Relaxed structures: I41md TaP(001) on Pm-3m BaSnO3(100)

8 cells of TaP(001) on 5 of BaSnO3(100), with [110] along [012]; the film is strained by −1.8% and −1.8% in the plane and +1.8% along its normal. The learned potential PET-MAD placed the film on the substrate, for up to three pairs of terminations. DFT then relaxed up to 6 Å on each side of the interface, with the rest of the substrate held and the rest of the film rigid, and the same atoms of each slab alone.

The interface (25 Ba, 75 O, 40 P, 25 Sn and 40 Ta atoms), relaxed in r2SCAN+rVV10:
205
Lattice="4.1233 8.2465 0 -8.2465 4.1233 0 0 0 48" pbc="T T F"
O -2.065 2.06 7.271
O -6.188 6.183 7.271
O -2.065 6.183 7.271
O 2.059 6.183 7.271
O -2.065 10.307 7.271
Ba -8.245 4.122 7.395
Ba -4.122 4.122 7.395
Ba 0.001 4.122 7.395
Ba -4.122 8.245 7.395
Ba 0.001 8.245 7.395
Sn -2.063 2.059 9.31
O 0 2.06 9.331
O -6.184 4.122 9.331
O -2.061 4.122 9.331
Sn -6.186 6.183 9.31
O -4.123 6.183 9.331
Sn -2.063 6.183 9.31
O 0 6.183 9.331
Sn 2.061 6.183 9.31
O -6.184 8.245 9.331
O -2.061 8.245 9.331
O 2.062 8.245 9.331
O -4.123 10.307 9.331
Sn -2.063 10.306 9.31
O 0 10.307 9.331
O -2.063 2.062 11.38
Ba -4.126 4.12 11.409
Ba -0.003 4.12 11.409
O -6.186 6.185 11.38
O -2.063 6.185 11.38
O 2.061 6.185 11.38
Ba -4.126 8.244 11.409
Ba -0.002 8.244 11.409
Ba 4.121 8.244 11.409
O -2.063 10.309 11.38
O -4.123 2.062 13.444
Sn -2.062 2.062 13.444
O 0 2.062 13.444
O -6.185 4.123 13.444
O -2.062 4.123 13.444
O 2.062 4.123 13.444
Sn -6.185 6.185 13.444
O -4.123 6.185 13.444
Sn -2.062 6.185 13.444
O 0 6.185 13.444
Sn 2.062 6.185 13.444
O -2.062 8.247 13.444
O 2.062 8.246 13.444
O -4.123 10.308 13.444
Sn -2.062 10.308 13.444
Ba 0 0 15.505
O -2.062 2.062 15.505
Ba -4.123 4.123 15.505
Ba 0 4.123 15.505
O -6.185 6.185 15.505
O -2.062 6.185 15.505
O 2.062 6.185 15.505
Ba -4.123 8.246 15.505
Ba 0 8.246 15.505
O -2.062 10.308 15.505
O -4.123 2.062 17.567
Sn -2.062 2.062 17.567
O 0 2.062 17.567
O -6.185 4.123 17.567
O -2.062 4.123 17.567
O 2.062 4.123 17.567
Sn -6.185 6.185 17.567
O -4.123 6.185 17.567
Sn -2.062 6.185 17.567
O 0 6.185 17.567
Sn 2.062 6.185 17.567
O -2.062 8.247 17.567
O 2.062 8.246 17.567
O -4.123 10.308 17.567
Sn -2.062 10.308 17.567
Ba 0 0 19.629
O -2.062 2.062 19.629
Ba -4.123 4.123 19.629
Ba 0 4.123 19.629
O -6.185 6.185 19.629
O -2.062 6.185 19.629
O 2.062 6.185 19.629
Ba -4.123 8.246 19.629
Ba 0 8.246 19.629
O -2.062 10.308 19.629
O 2.005 4.15 21.593
O -4.106 6.157 21.587
O -0.014 2.02 21.727
O -4.138 2.105 21.734
Sn -2.076 2.07 21.689
O -2.012 4.115 21.739
Sn -6.157 6.22 21.668
Sn -2.084 6.184 21.706
Sn 2.097 6.174 21.701
O 1.994 8.255 21.708
O -4.097 10.335 21.671
Sn -2.076 10.289 21.712
O -6.205 4.115 21.768
O -0.005 6.205 21.807
O -2.034 8.238 21.756
Ba 0.101 4.11 23.604
Ba -4.214 4.237 23.645
Ba 4.069 8.231 23.615
Ba -0.051 8.256 23.632
O -6.015 6.436 23.672
O 2.37 6.177 23.818
O -2.13 2.001 23.878
O -2.302 6.114 23.876
O -2.034 10.044 23.983
Ba -4.099 8.213 24.23
O 0.07 6.173 25.135
O -6.331 4.225 25.158
Sn -6.699 6.139 25.764
Sn -2.267 2.122 25.904
Sn -1.731 5.842 25.87
Sn 1.942 6.56 25.895
Sn -1.879 10.703 25.964
O -3.919 3.28 26.081
O -1.13 3.822 26.228
O -0.719 0.94 26.312
O -5.934 8.702 26.387
O -4.663 6.024 26.539
O 0.471 9.073 26.805
O -3.923 10.952 26.779
O -2.895 8.292 26.885
Ta -0.135 0.272 28.133
Ta -4.139 2.463 28.196
Ta -1.143 3.573 28.327
Ta 1.9 4.628 28.262
Ta -5.218 5.632 28.299
Ta -2.333 6.876 28.3
Ta 0.894 7.741 28.346
Ta -3.297 9.679 28.323
P 0.876 2.487 29.181
P -6.263 3.527 29.217
P -3.192 4.605 29.218
P -0.206 5.674 29.212
P -2.082 1.487 29.256
P 2.905 6.638 29.326
P -1.162 8.752 29.328
P -4.382 7.699 29.378
Ta -2.704 3.042 31.137
Ta 0.353 4.071 31.14
Ta -6.841 5.086 31.126
Ta -3.763 6.124 31.18
Ta -0.667 7.169 31.158
Ta 2.43 8.198 31.186
Ta -4.807 9.234 31.232
Ta -1.695 10.271 31.181
P -0.649 2.014 32.147
P -4.774 4.072 32.144
P -1.694 5.1 32.147
P 1.376 6.131 32.156
P -5.84 7.148 32.156
P -2.728 8.192 32.16
P 0.375 9.24 32.151
P -3.751 11.301 32.159
Ta -2.212 1.496 34.068
Ta 0.881 2.526 34.068
Ta -6.335 3.557 34.068
Ta -3.243 4.588 34.068
Ta -0.15 5.619 34.068
Ta 2.942 6.65 34.068
Ta -4.274 7.681 34.068
Ta -1.181 8.711 34.068
P -0.15 0.466 35.046
P -4.273 2.528 35.046
P -1.181 3.558 35.046
P 1.912 4.589 35.046
P -5.304 5.62 35.046
P -2.211 6.651 35.046
P 0.881 7.682 35.046
P -3.242 9.743 35.046
Ta -0.662 2.011 36.936
Ta -4.785 4.073 36.936
Ta -1.693 5.104 36.936
Ta 1.4 6.135 36.936
Ta -5.816 7.165 36.936
Ta -2.724 8.196 36.936
Ta 0.369 9.227 36.936
Ta -3.754 11.289 36.936
P -2.723 3.042 37.929
P 0.37 4.073 37.929
P -6.846 5.104 37.929
P -3.754 6.134 37.929
P -0.661 7.165 37.929
P 2.431 8.196 37.929
P -4.784 9.227 37.929
P -1.692 10.258 37.929
Ta -0.142 0.461 39.871
Ta -4.265 2.523 39.871
Ta -1.173 3.554 39.871
Ta 1.92 4.585 39.871
Ta -5.296 5.616 39.871
Ta -2.204 6.646 39.871
Ta 0.889 7.677 39.871
Ta -3.235 9.739 39.871
P -2.207 1.493 40.826
P 0.885 2.524 40.826
P -6.331 3.555 40.826
P -3.238 4.586 40.826
P -0.146 5.617 40.826
P 2.947 6.647 40.826
P -4.269 7.678 40.826
P -1.177 8.709 40.826

The strained slab of I41md TaP(001) alone (40 P and 40 Ta atoms), relaxed in r2SCAN+rVV10:
80
Lattice="4.1233 8.2465 0 -8.2465 4.1233 0 0 0 25.6" pbc="T T F"
Ta -0.116 0.534 6.545
Ta -4.239 2.596 6.545
Ta -1.146 3.627 6.545
Ta 1.946 4.657 6.545
Ta -5.27 5.688 6.545
Ta -2.177 6.719 6.545
Ta 0.915 7.75 6.545
Ta -3.208 9.812 6.545
P -2.177 1.565 7.417
P 0.915 2.596 7.417
P -6.301 3.627 7.417
P -3.208 4.657 7.417
P -0.116 5.688 7.417
P 2.977 6.719 7.417
P -4.239 7.75 7.417
P -1.147 8.781 7.417
Ta -2.693 3.111 9.319
Ta 0.4 4.142 9.319
Ta -6.816 5.173 9.319
Ta -3.723 6.204 9.319
Ta -0.631 7.235 9.319
Ta 2.462 8.265 9.319
Ta -4.754 9.296 9.319
Ta -1.662 10.327 9.319
P -0.631 2.08 10.304
P -4.754 4.142 10.304
P -1.662 5.173 10.304
P 1.431 6.204 10.304
P -5.785 7.234 10.304
P -2.693 8.265 10.304
P 0.4 9.296 10.304
P -3.723 11.358 10.304
Ta -2.177 1.565 12.2
Ta 0.915 2.595 12.2
Ta -6.301 3.626 12.2
Ta -3.208 4.657 12.2
Ta -0.116 5.688 12.2
Ta 2.977 6.719 12.2
Ta -4.239 7.75 12.2
Ta -1.146 8.78 12.2
P -0.115 0.535 13.178
P -4.238 2.596 13.178
P -1.146 3.627 13.178
P 1.947 4.658 13.178
P -5.269 5.689 13.178
P -2.177 6.72 13.178
P 0.916 7.751 13.178
P -3.208 9.812 13.178
Ta -0.627 2.08 15.068
Ta -4.75 4.142 15.068
Ta -1.658 5.173 15.068
Ta 1.435 6.204 15.068
Ta -5.781 7.234 15.068
Ta -2.689 8.265 15.068
Ta 0.404 9.296 15.068
Ta -3.72 11.358 15.068
P -2.688 3.111 16.061
P 0.404 4.142 16.061
P -6.811 5.173 16.061
P -3.719 6.203 16.061
P -0.626 7.234 16.061
P 2.466 8.265 16.061
P -4.75 9.296 16.061
P -1.657 10.327 16.061
Ta -0.107 0.53 18.003
Ta -4.231 2.592 18.003
Ta -1.138 3.623 18.003
Ta 1.954 4.654 18.003
Ta -5.261 5.684 18.003
Ta -2.169 6.715 18.003
Ta 0.923 7.746 18.003
Ta -3.2 9.808 18.003
P -2.173 1.562 18.958
P 0.92 2.593 18.958
P -6.296 3.624 18.958
P -3.204 4.655 18.958
P -0.111 5.686 18.958
P 2.981 6.716 18.958
P -4.234 7.747 18.958
P -1.142 8.778 18.958
